Relaxed structures from a DFT study of an adlayer of CN on Ir(211)

They can include metastable forms and reference structures, such as a clean host or a free molecule. Learned potentials proposed many of the starting structures, and made any amorphous part.

A slab (C10Ir72N10), relaxed in rev-vdW-DF2 with the first 36 atoms held:
92
Lattice="10.5678 0 0 -2.1136 10.3543 0 0 0 25" pbc="T T F"
Ir 9.511 0.863 6
Ir 7.397 2.589 6
Ir 5.284 4.314 6
Ir 3.17 6.04 6
Ir 1.057 7.766 6
Ir -1.057 9.492 6
Ir 3.523 0 6.788
Ir 1.409 1.726 6.788
Ir -0.705 3.451 6.788
Ir 7.75 5.177 6.788
Ir 5.636 6.903 6.788
Ir 3.523 8.629 6.788
Ir 5.988 0.863 7.575
Ir 3.875 2.589 7.575
Ir 1.761 4.314 7.575
Ir -0.352 6.04 7.575
Ir 8.102 7.766 7.575
Ir 5.988 9.492 7.575
Ir 0 0 8.363
Ir 8.454 1.726 8.363
Ir 6.341 3.451 8.363
Ir 4.227 5.177 8.363
Ir 2.114 6.903 8.363
Ir 0 8.629 8.363
Ir 2.466 0.863 9.151
Ir 0.352 2.589 9.151
Ir 8.806 4.314 9.151
Ir 6.693 6.04 9.151
Ir 4.579 7.766 9.151
Ir 2.466 9.492 9.151
Ir 7.045 0 9.938
Ir 4.932 1.726 9.938
Ir 2.818 3.451 9.938
Ir 0.705 5.177 9.938
Ir -1.409 6.903 9.938
Ir 7.045 8.629 9.938
Ir 9.507 0.852 10.673
Ir 7.389 2.583 10.667
Ir 5.28 4.311 10.658
Ir 3.167 6.029 10.673
Ir 1.048 7.76 10.667
Ir -1.06 9.488 10.658
Ir 1.39 1.715 11.516
Ir -0.703 3.446 11.485
Ir 7.738 5.169 11.49
Ir 5.617 6.892 11.516
Ir 3.524 8.623 11.485
Ir 1.398 10.347 11.49
Ir 5.989 0.829 12.304
Ir 3.867 2.591 12.283
Ir 1.749 4.282 12.291
Ir -0.351 6.006 12.305
Ir 8.095 7.768 12.283
Ir 5.976 9.459 12.291
Ir 6.301 3.464 13.031
Ir 4.258 5.154 13.043
Ir -0.039 8.641 13.031
Ir -2.083 10.331 13.042
Ir 8.469 1.73 13.073
Ir 2.129 6.907 13.074
Ir 2.489 0.869 13.884
Ir 8.753 4.302 13.86
Ir 6.716 6.046 13.884
Ir 2.413 9.479 13.86
Ir 0.326 2.527 14.119
Ir 4.553 7.705 14.117
C 9.696 0.947 14.614
Ir 4.954 1.692 14.625
C 7.496 2.823 14.594
Ir 2.898 3.459 14.644
C 3.354 6.124 14.611
Ir -1.386 6.869 14.625
C 1.156 8.001 14.595
Ir 7.125 8.636 14.644
Ir 7.099 0.074 14.727
Ir 0.758 5.252 14.727
N 6.868 2.041 15.434
N 0.528 7.219 15.434
N 9.061 0.191 15.476
N 2.72 5.368 15.475
C 1.992 0.24 15.674
C 6.22 5.419 15.674
C 0.186 3.37 15.89
C 4.414 8.546 15.89
C 3.715 2.634 16.229
C 7.941 7.81 16.228
N 5.859 5.015 16.714
N -0.481 10.192 16.714
N 0.137 4.085 16.843
N 4.364 9.26 16.843
N 4.365 1.874 16.884
N 8.592 7.051 16.884

A slab (C10Ir72N10), relaxed in rev-vdW-DF2 with the first 36 atoms held:
92
Lattice="10.5678 0 0 -2.1136 10.3543 0 0 0 25" pbc="T T F"
Ir 9.511 0.863 6
Ir 7.397 2.589 6
Ir 5.284 4.314 6
Ir 3.17 6.04 6
Ir 1.057 7.766 6
Ir -1.057 9.492 6
Ir 3.523 0 6.788
Ir 1.409 1.726 6.788
Ir -0.705 3.451 6.788
Ir 7.75 5.177 6.788
Ir 5.636 6.903 6.788
Ir 3.523 8.629 6.788
Ir 5.988 0.863 7.575
Ir 3.875 2.589 7.575
Ir 1.761 4.314 7.575
Ir -0.352 6.04 7.575
Ir 8.102 7.766 7.575
Ir 5.988 9.492 7.575
Ir 0 0 8.363
Ir 8.454 1.726 8.363
Ir 6.341 3.451 8.363
Ir 4.227 5.177 8.363
Ir 2.114 6.903 8.363
Ir 0 8.629 8.363
Ir 2.466 0.863 9.151
Ir 0.352 2.589 9.151
Ir 8.806 4.314 9.151
Ir 6.693 6.04 9.151
Ir 4.579 7.766 9.151
Ir 2.466 9.492 9.151
Ir 7.045 0 9.938
Ir 4.932 1.726 9.938
Ir 2.818 3.451 9.938
Ir 0.705 5.177 9.938
Ir -1.409 6.903 9.938
Ir 7.045 8.629 9.938
Ir 9.505 0.854 10.672
Ir 7.388 2.585 10.666
Ir 5.278 4.313 10.658
Ir 3.165 6.031 10.675
Ir 1.046 7.762 10.669
Ir -1.062 9.489 10.658
Ir 1.384 1.715 11.518
Ir 9.863 3.449 11.487
Ir 7.736 5.173 11.492
Ir 5.612 6.894 11.517
Ir 3.52 8.626 11.484
Ir 1.396 10.351 11.489
Ir 5.984 0.833 12.307
Ir 3.862 2.594 12.284
Ir 1.745 4.286 12.288
Ir -0.353 6.01 12.294
Ir 8.099 7.765 12.284
Ir 5.972 9.46 12.3
Ir 6.295 3.469 13.032
Ir 4.25 5.159 13.043
Ir -0.046 8.652 13.034
Ir -2.096 10.333 13.041
Ir 8.455 1.738 13.073
Ir 2.116 6.916 13.076
Ir 2.483 0.873 13.885
Ir 8.748 4.309 13.856
Ir 6.706 6.051 13.886
Ir 2.404 9.485 13.859
Ir 0.319 2.533 14.114
Ir 4.543 7.704 14.119
C 9.695 0.954 14.607
Ir 4.943 1.702 14.626
C 7.49 2.831 14.597
Ir 2.887 3.467 14.642
C 3.341 6.125 14.611
Ir -1.407 6.906 14.648
C 1.145 8.002 14.6
Ir 7.079 8.651 14.626
Ir 7.085 0.091 14.742
Ir 0.732 5.266 14.72
N 6.857 2.055 15.439
N 0.521 7.225 15.449
N 9.061 0.195 15.466
N 2.7 5.372 15.473
C 2.005 0.231 15.674
C 6.21 5.421 15.676
C 0.168 3.382 15.883
C 4.34 8.575 15.872
C 3.701 2.644 16.229
C 8.219 7.555 16.237
N 5.861 5.007 16.716
N -0.44 10.157 16.715
N 0.101 4.106 16.828
N 4.264 9.305 16.813
N 4.352 1.885 16.885
N 7.367 8.081 16.89

A slab (C10Ir72N10), relaxed in rev-vdW-DF2 with the first 36 atoms held:
92
Lattice="10.5678 0 0 -2.1136 10.3543 0 0 0 25" pbc="T T F"
Ir 9.511 0.863 6
Ir 7.397 2.589 6
Ir 5.284 4.314 6
Ir 3.17 6.04 6
Ir 1.057 7.766 6
Ir -1.057 9.492 6
Ir 3.523 0 6.788
Ir 1.409 1.726 6.788
Ir -0.705 3.451 6.788
Ir 7.75 5.177 6.788
Ir 5.636 6.903 6.788
Ir 3.523 8.629 6.788
Ir 5.988 0.863 7.575
Ir 3.875 2.589 7.575
Ir 1.761 4.314 7.575
Ir -0.352 6.04 7.575
Ir 8.102 7.766 7.575
Ir 5.988 9.492 7.575
Ir 0 0 8.363
Ir 8.454 1.726 8.363
Ir 6.341 3.451 8.363
Ir 4.227 5.177 8.363
Ir 2.114 6.903 8.363
Ir 0 8.629 8.363
Ir 2.466 0.863 9.151
Ir 0.352 2.589 9.151
Ir 8.806 4.314 9.151
Ir 6.693 6.04 9.151
Ir 4.579 7.766 9.151
Ir 2.466 9.492 9.151
Ir 7.045 0 9.938
Ir 4.932 1.726 9.938
Ir 2.818 3.451 9.938
Ir 0.705 5.177 9.938
Ir -1.409 6.903 9.938
Ir 7.045 8.629 9.938
Ir 9.503 0.85 10.667
Ir 7.381 2.581 10.671
Ir 5.275 4.311 10.662
Ir 3.165 6.04 10.671
Ir 1.042 7.766 10.664
Ir -1.052 9.484 10.665
Ir 1.382 1.715 11.51
Ir 9.858 3.446 11.485
Ir 7.733 5.172 11.498
Ir 5.614 6.897 11.523
Ir 3.513 8.627 11.496
Ir 1.396 10.35 11.501
Ir 5.968 0.818 12.329
Ir 3.86 2.599 12.287
Ir 1.756 4.283 12.277
Ir -0.347 6.025 12.303
Ir 8.096 7.768 12.285
Ir 5.975 9.459 12.301
Ir 6.295 3.468 13.031
Ir 2.105 6.903 13.011
Ir -0.012 8.649 12.988
Ir -2.101 10.332 13.042
Ir 8.442 1.727 13.063
Ir 4.257 5.162 13.054
Ir 2.476 0.882 13.87
Ir 8.752 4.321 13.869
Ir 6.724 6.057 13.881
Ir 2.4 9.489 13.859
Ir 0.3 2.524 14.09
Ir 4.516 7.707 14.112
C 9.685 0.946 14.594
Ir 4.957 1.726 14.638
C 7.49 2.843 14.593
Ir 2.886 3.488 14.649
Ir 0.7 5.151 14.586
C 3.262 6.169 14.588
Ir 7.08 8.645 14.623
Ir -1.27 6.939 14.698
Ir 7.097 0.093 14.755
C 0.348 7.967 15.188
N 6.867 2.065 15.443
N 2.599 5.427 15.436
N 9.067 0.194 15.471
N 1.381 8.529 15.458
C 1.898 0.455 15.695
C 6.225 5.443 15.676
C 0.172 3.336 15.885
C 4.397 8.566 15.877
C 3.731 2.69 16.227
C 8.266 7.549 16.24
N 5.864 5.042 16.718
N 1.48 0.212 16.764
N 0.113 4.079 16.813
N 4.34 9.315 16.804
N 4.381 1.923 16.878
N 7.39 8.077 16.858

A slab (C10Ir72N10), relaxed in rev-vdW-DF2 with the first 36 atoms held:
92
Lattice="10.5678 0 0 -2.1136 10.3543 0 0 0 25" pbc="T T F"
Ir 9.511 0.863 6
Ir 7.397 2.589 6
Ir 5.284 4.314 6
Ir 3.17 6.04 6
Ir 1.057 7.766 6
Ir -1.057 9.492 6
Ir 3.523 0 6.788
Ir 1.409 1.726 6.788
Ir -0.705 3.451 6.788
Ir 7.75 5.177 6.788
Ir 5.636 6.903 6.788
Ir 3.523 8.629 6.788
Ir 5.988 0.863 7.575
Ir 3.875 2.589 7.575
Ir 1.761 4.314 7.575
Ir -0.352 6.04 7.575
Ir 8.102 7.766 7.575
Ir 5.988 9.492 7.575
Ir 0 0 8.363
Ir 8.454 1.726 8.363
Ir 6.341 3.451 8.363
Ir 4.227 5.177 8.363
Ir 2.114 6.903 8.363
Ir 0 8.629 8.363
Ir 2.466 0.863 9.151
Ir 0.352 2.589 9.151
Ir 8.806 4.314 9.151
Ir 6.693 6.04 9.151
Ir 4.579 7.766 9.151
Ir 2.466 9.492 9.151
Ir 7.045 0 9.938
Ir 4.932 1.726 9.938
Ir 2.818 3.451 9.938
Ir 0.705 5.177 9.938
Ir -1.409 6.903 9.938
Ir 7.045 8.629 9.938
Ir 9.511 0.846 10.674
Ir 7.386 2.573 10.666
Ir 5.274 4.315 10.664
Ir 3.174 6.026 10.663
Ir 1.062 7.762 10.671
Ir -1.058 9.479 10.66
Ir 1.405 1.703 11.507
Ir -0.699 3.45 11.48
Ir 7.741 5.155 11.485
Ir 5.636 6.886 11.5
Ir 3.53 8.621 11.496
Ir 1.405 10.327 11.53
Ir 5.966 0.84 12.3
Ir 3.869 2.579 12.29
Ir 1.755 4.306 12.305
Ir -0.376 6.018 12.295
Ir 8.108 7.754 12.288
Ir 5.957 9.459 12.32
Ir 6.319 3.45 13.032
Ir 4.252 5.167 12.985
Ir 2.122 6.883 13.008
Ir -2.077 10.303 13.035
Ir 8.469 1.707 13.06
Ir -0.024 8.631 13.053
Ir 2.482 0.891 13.885
Ir 0.354 2.533 13.899
Ir 8.773 4.271 13.884
Ir 6.715 6.038 13.868
Ir 4.596 7.695 13.855
Ir 2.426 9.413 14.103
C 9.748 0.998 14.606
Ir 4.971 1.76 14.621
C 7.509 2.826 14.608
Ir 0.638 5.097 14.629
Ir -1.373 6.881 14.638
C 1.159 7.876 14.586
Ir 7.15 0.072 14.748
Ir 2.857 3.57 14.692
Ir 7.075 8.635 14.663
C 3.519 5.375 15.167
N 6.874 2.053 15.447
N 3.851 6.5 15.449
N 0.562 7.096 15.433
N 9.112 0.228 15.455
C 1.969 0.294 15.681
C 6.427 5.362 15.683
C 3.306 9.465 15.861
C 3.666 2.691 16.241
C 7.94 7.843 16.227
C 0.237 4.268 16.373
N 6.242 4.902 16.747
N -0.494 10.23 16.719
N 4.065 9.553 16.778
N 4.357 1.937 16.859
N 8.646 7.117 16.867
N -0.03 3.724 17.377

A slab (C12Ir72N12), relaxed in rev-vdW-DF2 with the first 36 atoms held:
96
Lattice="10.5678 0 0 -2.1136 10.3543 0 0 0 25" pbc="T T F"
Ir 9.511 0.863 6
Ir 7.397 2.589 6
Ir 5.284 4.314 6
Ir 3.17 6.04 6
Ir 1.057 7.766 6
Ir -1.057 9.492 6
Ir 3.523 0 6.788
Ir 1.409 1.726 6.788
Ir -0.705 3.451 6.788
Ir 7.75 5.177 6.788
Ir 5.636 6.903 6.788
Ir 3.523 8.629 6.788
Ir 5.988 0.863 7.575
Ir 3.875 2.589 7.575
Ir 1.761 4.314 7.575
Ir -0.352 6.04 7.575
Ir 8.102 7.766 7.575
Ir 5.988 9.492 7.575
Ir 0 0 8.363
Ir 8.454 1.726 8.363
Ir 6.341 3.451 8.363
Ir 4.227 5.177 8.363
Ir 2.114 6.903 8.363
Ir 0 8.629 8.363
Ir 2.466 0.863 9.151
Ir 0.352 2.589 9.151
Ir 8.806 4.314 9.151
Ir 6.693 6.04 9.151
Ir 4.579 7.766 9.151
Ir 2.466 9.492 9.151
Ir 7.045 0 9.938
Ir 4.932 1.726 9.938
Ir 2.818 3.451 9.938
Ir 0.705 5.177 9.938
Ir -1.409 6.903 9.938
Ir 7.045 8.629 9.938
Ir 9.504 0.853 10.665
Ir 7.38 2.592 10.662
Ir 5.28 4.306 10.661
Ir 3.164 6.03 10.665
Ir 1.04 7.769 10.662
Ir -1.06 9.484 10.661
Ir 1.398 1.712 11.511
Ir 9.849 3.442 11.505
Ir 7.737 5.17 11.511
Ir 5.626 6.889 11.511
Ir 3.508 8.619 11.505
Ir 1.396 10.347 11.511
Ir 5.976 0.842 12.315
Ir 3.874 2.589 12.293
Ir 1.741 4.275 12.312
Ir -0.365 6.019 12.315
Ir 8.101 7.767 12.293
Ir 5.968 9.452 12.312
Ir 8.44 1.718 12.991
Ir 6.339 3.462 13.008
Ir 4.261 5.149 13.041
Ir 2.099 6.895 12.991
Ir -0.002 8.639 13.008
Ir -2.08 10.326 13.041
Ir 2.499 0.887 13.87
Ir 8.775 4.321 13.876
Ir 6.726 6.064 13.87
Ir 2.434 9.498 13.876
Ir 0.281 2.527 14.129
Ir 4.508 7.704 14.128
C 9.613 0.975 14.525
C 3.272 6.152 14.525
Ir 2.818 3.489 14.625
Ir 0.731 5.118 14.61
Ir 7.045 8.666 14.626
Ir 4.958 10.295 14.61
Ir 5.08 1.79 14.853
Ir -1.26 6.967 14.852
C 6.707 2.967 15.034
C 0.367 8.145 15.032
N 8.96 0.248 15.393
N 7.781 3.372 15.448
N 2.62 5.425 15.393
N 1.441 8.55 15.448
C 2.012 0.423 15.708
C 6.241 5.6 15.708
C 0.101 2.619 16.079
C 4.328 7.796 16.079
C 3.994 2.653 16.243
C 8.222 7.831 16.243
C 5.873 0.749 16.324
C -0.466 5.928 16.323
N 1.685 0.081 16.782
N 5.915 5.257 16.782
N 3.178 3.106 16.986
N 7.407 8.284 16.986
N 6.488 0.247 17.202
N -0.109 2.588 17.231
N 0.149 5.426 17.203
N 4.12 7.763 17.231

A slab (C12Ir72N12), relaxed in rev-vdW-DF2 with the first 36 atoms held:
96
Lattice="10.5678 0 0 -2.1136 10.3543 0 0 0 25" pbc="T T F"
Ir 9.511 0.863 6
Ir 7.397 2.589 6
Ir 5.284 4.314 6
Ir 3.17 6.04 6
Ir 1.057 7.766 6
Ir -1.057 9.492 6
Ir 3.523 0 6.788
Ir 1.409 1.726 6.788
Ir -0.705 3.451 6.788
Ir 7.75 5.177 6.788
Ir 5.636 6.903 6.788
Ir 3.523 8.629 6.788
Ir 5.988 0.863 7.575
Ir 3.875 2.589 7.575
Ir 1.761 4.314 7.575
Ir -0.352 6.04 7.575
Ir 8.102 7.766 7.575
Ir 5.988 9.492 7.575
Ir 0 0 8.363
Ir 8.454 1.726 8.363
Ir 6.341 3.451 8.363
Ir 4.227 5.177 8.363
Ir 2.114 6.903 8.363
Ir 0 8.629 8.363
Ir 2.466 0.863 9.151
Ir 0.352 2.589 9.151
Ir 8.806 4.314 9.151
Ir 6.693 6.04 9.151
Ir 4.579 7.766 9.151
Ir 2.466 9.492 9.151
Ir 7.045 0 9.938
Ir 4.932 1.726 9.938
Ir 2.818 3.451 9.938
Ir 0.705 5.177 9.938
Ir -1.409 6.903 9.938
Ir 7.045 8.629 9.938
Ir 9.506 0.849 10.661
Ir 7.39 2.591 10.667
Ir 5.278 4.311 10.655
Ir 3.167 6.036 10.672
Ir 1.036 7.757 10.669
Ir -1.06 9.489 10.657
Ir 1.396 1.713 11.497
Ir 9.856 3.443 11.494
Ir 7.733 5.171 11.521
Ir 5.624 6.899 11.526
Ir 3.51 8.624 11.492
Ir 1.397 10.347 11.493
Ir 5.984 0.829 12.305
Ir 3.869 2.599 12.282
Ir 1.746 4.295 12.296
Ir -0.364 5.999 12.34
Ir 8.114 7.754 12.295
Ir 5.981 9.466 12.291
Ir 6.31 3.47 13.027
Ir 4.269 5.147 13.043
Ir 2.104 6.899 13.011
Ir -0.005 8.644 13.008
Ir -2.099 10.331 13.026
Ir 8.473 1.746 13.061
Ir 2.421 9.499 13.827
Ir 2.481 0.88 13.86
Ir 6.712 6.07 13.88
Ir 0.326 2.532 14.08
Ir 4.522 7.721 14.075
Ir 8.719 4.304 14.204
C 7.432 2.746 14.544
C 9.69 0.97 14.583
Ir 4.956 1.707 14.622
Ir 0.765 5.134 14.63
C 3.3 6.189 14.566
Ir 7.079 8.662 14.612
Ir 7.118 0.051 14.732
Ir 2.896 3.482 14.672
Ir -1.202 6.99 14.877
C 0.389 8.225 15.01
N 6.831 1.977 15.43
N 2.668 5.429 15.414
N 9.086 0.215 15.465
N 1.476 8.571 15.452
C 1.948 0.377 15.675
C 6.05 5.555 15.655
C 4.404 8.548 15.861
C 0.624 2.832 16.005
C 3.813 2.706 16.225
C 8.572 4.177 16.156
C 8.192 7.746 16.254
C -0.181 6.205 16.395
N 1.554 0.024 16.722
N 5.539 5.231 16.659
N 4.356 9.29 16.794
N 4.416 1.921 16.896
N 7.321 8.151 16.96
N 0.813 2.974 17.158
N 8.422 4.029 17.307
N 0.428 5.945 17.372

A slab (C12Ir72N12), relaxed in rev-vdW-DF2 with the first 36 atoms held:
96
Lattice="10.5678 0 0 -2.1136 10.3543 0 0 0 25" pbc="T T F"
Ir 9.511 0.863 6
Ir 7.397 2.589 6
Ir 5.284 4.314 6
Ir 3.17 6.04 6
Ir 1.057 7.766 6
Ir -1.057 9.492 6
Ir 3.523 0 6.788
Ir 1.409 1.726 6.788
Ir -0.705 3.451 6.788
Ir 7.75 5.177 6.788
Ir 5.636 6.903 6.788
Ir 3.523 8.629 6.788
Ir 5.988 0.863 7.575
Ir 3.875 2.589 7.575
Ir 1.761 4.314 7.575
Ir -0.352 6.04 7.575
Ir 8.102 7.766 7.575
Ir 5.988 9.492 7.575
Ir 0 0 8.363
Ir 8.454 1.726 8.363
Ir 6.341 3.451 8.363
Ir 4.227 5.177 8.363
Ir 2.114 6.903 8.363
Ir 0 8.629 8.363
Ir 2.466 0.863 9.151
Ir 0.352 2.589 9.151
Ir 8.806 4.314 9.151
Ir 6.693 6.04 9.151
Ir 4.579 7.766 9.151
Ir 2.466 9.492 9.151
Ir 7.045 0 9.938
Ir 4.932 1.726 9.938
Ir 2.818 3.451 9.938
Ir 0.705 5.177 9.938
Ir -1.409 6.903 9.938
Ir 7.045 8.629 9.938
Ir 9.508 0.85 10.665
Ir 7.388 2.589 10.666
Ir 5.276 4.311 10.657
Ir 3.163 6.037 10.681
Ir 1.039 7.758 10.682
Ir -1.046 9.479 10.674
Ir 1.405 1.715 11.499
Ir 9.855 3.445 11.491
Ir 7.733 5.169 11.513
Ir 5.616 6.895 11.512
Ir 3.509 8.622 11.497
Ir 1.397 10.338 11.499
Ir 5.99 0.839 12.309
Ir 3.862 2.594 12.29
Ir 1.734 4.307 12.303
Ir -0.358 6.012 12.315
Ir 8.113 7.756 12.289
Ir 5.984 9.47 12.278
Ir 6.305 3.467 13.027
Ir 4.261 5.147 13.038
Ir -0.01 8.613 13.04
Ir -2.09 10.333 13.022
Ir 8.474 1.765 13.063
Ir 2.081 6.938 13.065
Ir 2.43 9.501 13.846
Ir 2.475 0.847 13.855
Ir 6.691 6.062 13.871
Ir 0.334 2.548 14.064
Ir 4.533 7.723 14.072
Ir 8.726 4.304 14.198
C 9.7 0.982 14.566
Ir 4.957 1.719 14.625
C 7.439 2.761 14.563
Ir 0.777 5.193 14.643
C 3.292 6.204 14.567
Ir 7.091 8.676 14.594
Ir 7.12 0.06 14.735
Ir 2.885 3.468 14.676
Ir -1.376 6.978 14.693
N 9.097 0.213 15.44
N 6.833 1.994 15.444
N 2.7 5.404 15.41
C 1.867 0.251 15.616
C 6.032 5.521 15.639
C 2 8.988 15.678
C 4.647 8.509 15.876
C 0.652 2.85 15.988
C -0.098 6.542 16.127
C 3.786 2.671 16.23
C 8.637 4.288 16.152
C 8.171 7.678 16.217
N 5.538 5.176 16.645
N -0.721 10.258 16.631
N 1.82 8.67 16.794
N 4.675 9.274 16.796
N 4.394 1.893 16.904
N 0.843 3.004 17.141
N 0.525 6.134 17.054
N 7.454 8.075 17.076
N 8.535 4.246 17.318

A slab (C16Ir72N16), relaxed in rev-vdW-DF2 with the first 36 atoms held:
104
Lattice="10.5678 0 0 -2.1136 10.3543 0 0 0 25" pbc="T T F"
Ir 9.511 0.863 6
Ir 7.397 2.589 6
Ir 5.284 4.314 6
Ir 3.17 6.04 6
Ir 1.057 7.766 6
Ir -1.057 9.492 6
Ir 3.523 0 6.788
Ir 1.409 1.726 6.788
Ir -0.705 3.451 6.788
Ir 7.75 5.177 6.788
Ir 5.636 6.903 6.788
Ir 3.523 8.629 6.788
Ir 5.988 0.863 7.575
Ir 3.875 2.589 7.575
Ir 1.761 4.314 7.575
Ir -0.352 6.04 7.575
Ir 8.102 7.766 7.575
Ir 5.988 9.492 7.575
Ir 0 0 8.363
Ir 8.454 1.726 8.363
Ir 6.341 3.451 8.363
Ir 4.227 5.177 8.363
Ir 2.114 6.903 8.363
Ir 0 8.629 8.363
Ir 2.466 0.863 9.151
Ir 0.352 2.589 9.151
Ir 8.806 4.314 9.151
Ir 6.693 6.04 9.151
Ir 4.579 7.766 9.151
Ir 2.466 9.492 9.151
Ir 7.045 0 9.938
Ir 4.932 1.726 9.938
Ir 2.818 3.451 9.938
Ir 0.705 5.177 9.938
Ir -1.409 6.903 9.938
Ir 7.045 8.629 9.938
Ir 9.491 0.868 10.703
Ir 7.392 2.592 10.679
Ir 5.289 4.309 10.678
Ir 3.151 6.045 10.702
Ir 1.051 7.769 10.679
Ir -1.051 9.486 10.678
Ir 1.392 1.702 11.502
Ir 9.843 3.45 11.532
Ir 7.742 5.169 11.532
Ir 5.619 6.879 11.502
Ir 3.503 8.627 11.532
Ir 1.402 10.346 11.532
Ir 1.754 4.301 12.241
Ir 5.981 9.478 12.241
Ir 5.954 0.869 12.28
Ir 3.855 2.585 12.251
Ir -0.387 6.046 12.281
Ir 8.082 7.763 12.251
Ir 10.49 0.05 13.005
Ir 4.149 5.227 13.004
Ir 8.437 1.697 13.063
Ir 6.349 3.351 13.127
Ir 2.096 6.875 13.063
Ir 0.008 8.529 13.126
Ir 0.351 2.608 13.843
Ir 4.578 7.786 13.843
Ir 8.82 4.293 13.895
Ir 2.48 9.47 13.895
Ir 6.745 6.059 14.05
Ir 2.519 0.882 14.05
C 6.172 1.835 14.54
C 5.496 4.545 14.472
C -0.17 7.011 14.537
C -0.844 9.723 14.472
N 7.266 1.076 14.623
Ir 2.875 3.445 14.577
N 0.925 6.253 14.622
Ir 7.103 8.622 14.577
N -1.931 9.67 15.149
N 4.41 4.49 15.151
C 8.282 3.604 15.642
C 1.942 8.782 15.642
Ir 4.604 1.58 15.706
Ir 0.81 4.562 15.721
Ir 8.831 6.755 15.704
Ir 5.037 9.739 15.721
C 0.223 2.426 15.789
C 4.45 7.603 15.789
C 2.542 0.916 16.023
C 6.768 6.092 16.023
N 7.933 3.091 16.638
N 1.592 8.269 16.638
C 5.64 0.527 16.921
C 2.263 5.045 16.923
C -0.701 5.705 16.921
C 6.491 10.222 16.923
N 0.391 2.616 16.958
N 4.618 7.792 16.958
C 5.06 2.913 17.07
C -1.282 8.089 17.066
N 2.721 0.977 17.197
N 6.948 6.152 17.196
N 9.412 0.233 17.688
N 3.071 5.409 17.689
N -0.113 5.135 17.792
N 4.115 10.311 17.791
N -1.038 8.819 17.95
N 5.303 3.643 17.954

A slab (C16Ir72N16), relaxed in rev-vdW-DF2 with the first 36 atoms held:
104
Lattice="10.5678 0 0 -2.1136 10.3543 0 0 0 25" pbc="T T F"
Ir 9.511 0.863 6
Ir 7.397 2.589 6
Ir 5.284 4.314 6
Ir 3.17 6.04 6
Ir 1.057 7.766 6
Ir -1.057 9.492 6
Ir 3.523 0 6.788
Ir 1.409 1.726 6.788
Ir -0.705 3.451 6.788
Ir 7.75 5.177 6.788
Ir 5.636 6.903 6.788
Ir 3.523 8.629 6.788
Ir 5.988 0.863 7.575
Ir 3.875 2.589 7.575
Ir 1.761 4.314 7.575
Ir -0.352 6.04 7.575
Ir 8.102 7.766 7.575
Ir 5.988 9.492 7.575
Ir 0 0 8.363
Ir 8.454 1.726 8.363
Ir 6.341 3.451 8.363
Ir 4.227 5.177 8.363
Ir 2.114 6.903 8.363
Ir 0 8.629 8.363
Ir 2.466 0.863 9.151
Ir 0.352 2.589 9.151
Ir 8.806 4.314 9.151
Ir 6.693 6.04 9.151
Ir 4.579 7.766 9.151
Ir 2.466 9.492 9.151
Ir 7.045 0 9.938
Ir 4.932 1.726 9.938
Ir 2.818 3.451 9.938
Ir 0.705 5.177 9.938
Ir -1.409 6.903 9.938
Ir 7.045 8.629 9.938
Ir 9.492 0.867 10.706
Ir 7.392 2.595 10.68
Ir 5.293 4.316 10.678
Ir 3.144 6.039 10.71
Ir 1.053 7.769 10.684
Ir -1.058 9.482 10.677
Ir 1.395 1.715 11.488
Ir 9.841 3.448 11.526
Ir 7.74 5.169 11.532
Ir 5.618 6.89 11.496
Ir 3.508 8.62 11.531
Ir 1.409 10.344 11.489
Ir 3.859 2.598 12.25
Ir 8.085 7.754 12.25
Ir 5.989 9.472 12.245
Ir 5.949 0.86 12.294
Ir 1.742 4.296 12.258
Ir -0.387 6.047 12.3
Ir 10.511 0.036 13.005
Ir 4.158 5.222 13.007
Ir 8.447 1.687 13.062
Ir 6.338 3.339 13.142
Ir 2.104 6.865 13.074
Ir 0.003 8.552 13.142
Ir 2.546 0.833 13.81
Ir 0.329 2.604 13.845
Ir 8.793 4.291 13.896
Ir 4.574 7.79 13.851
Ir 2.457 9.451 13.892
Ir 6.702 6.031 14.043
C 6.152 1.659 14.412
C 5.442 4.493 14.502
C -0.209 7.003 14.498
N 7.321 1.027 14.619
N 0.881 6.23 14.597
Ir 7.138 8.609 14.583
C -0.777 9.815 14.591
Ir 2.787 3.286 14.669
N 4.285 4.536 15.056
N -1.918 9.745 15.145
Ir 4.581 1.418 15.602
C 8.221 3.593 15.624
Ir 0.679 4.567 15.721
Ir 8.794 6.731 15.672
C 1.884 8.813 15.651
C 0.088 2.395 15.775
C 4.443 7.62 15.797
Ir 5.123 9.732 15.754
C 6.735 6.064 16.015
C 2.623 2.14 16.281
N 7.888 3.053 16.611
N 1.536 8.315 16.655
C 5.613 0.442 16.889
N 0.15 2.637 16.943
C 5.136 2.817 16.88
C 2.166 5.067 16.887
C -0.735 5.742 16.957
N 4.632 7.798 16.965
C -1.339 8.092 17.019
C 6.525 10.235 16.999
N 2.704 1.307 17.131
N 6.929 6.128 17.186
N 3.004 5.441 17.614
N 5.328 3.624 17.706
N 9.42 0.239 17.795
N 4.107 10.31 17.794
N -0.177 5.21 17.87
N -1.095 8.83 17.897
